Relaxed crystal structures

Cs3VO3Se (R3c), relaxed in r2SCAN+rVV10:
{"group": "R3c", "cell": {"a": 10.364, "c": 14.481}, "sites": [["Cs", "18b", 0.0024, 0.3117, 0], ["V", "6a", 0, 0, 0.2875], ["O", "18b", 0.0092, 0.1595, 0.8231], ["Se", "6a", 0, 0, 0.1224]]}

Cs3VS4 (I-43m), relaxed in r2SCAN+rVV10:
{"group": "I-43m", "cell": {"a": 8.222}, "sites": [["Cs", "6b", 0, 0.5, 0.5], ["V", "2a", 0, 0, 0], ["S", "8c", 0.1515, 0.1515, 0.1515]]}

Na3VS4 (P-43n), relaxed in r2SCAN+rVV10:
{"group": "P-43n", "cell": {"a": 7.314}, "sites": [["Na", "6d", 0.25, 0, 0.5], ["V", "2a", 0, 0, 0], ["S", "8e", 0.17, 0.17, 0.17]]}

Na3VOS3 (Cmc21), relaxed in r2SCAN+rVV10:
{"group": "Cmc2_1", "cell": {"a": 9.596, "b": 11.785, "c": 5.827}, "sites": [["Na", "4a", 0, 0.381, 0.53], ["Na", "8b", 0.2071, 0.1203, 0.5088], ["V", "4a", 0, 0.2031, 0.11], ["O", "4a", 0, 0.1978, 0.3936], ["S", "4a", 0, 0.3822, 0.014], ["S", "8b", 0.191, 0.1239, 0.9941]]}

Na3VS4 (P-421c), relaxed in r2SCAN+rVV10:
{"group": "P-42_1c", "cell": {"a": 6.908, "c": 7.163}, "sites": [["Na", "4d", 0, 0.5, 0.4181], ["Na", "2a", 0, 0, 0], ["V", "2b", 0, 0, 0.5], ["S", "8e", 0.2929, 0.3482, 0.1708]]}

Na3VO3S (R3c), relaxed in r2SCAN+rVV10:
{"group": "R3c", "cell": {"a": 8.458, "c": 12.088}, "sites": [["Na", "18b", 0.0006, 0.3099, 0], ["V", "6a", 0, 0, 0.2823], ["O", "18b", 0.0019, 0.1907, 0.826], ["S", "6a", 0, 0, 0.0979]]}

Na3VO3Se (R3c), relaxed in r2SCAN+rVV10:
{"group": "R3c", "cell": {"a": 8.612, "c": 12.157}, "sites": [["Na", "18b", 0.0027, 0.3192, 0], ["V", "6a", 0, 0, 0.2865], ["O", "18b", 0.0013, 0.1878, 0.8279], ["Se", "6a", 0, 0, 0.0922]]}

K3VO4 (I-43m), relaxed in r2SCAN+rVV10:
{"group": "I-43m", "cell": {"a": 6.483}, "sites": [["K", "6b", 0, 0.5, 0.5], ["V", "2a", 0, 0, 0], ["O", "8c", 0.1532, 0.1532, 0.1532]]}
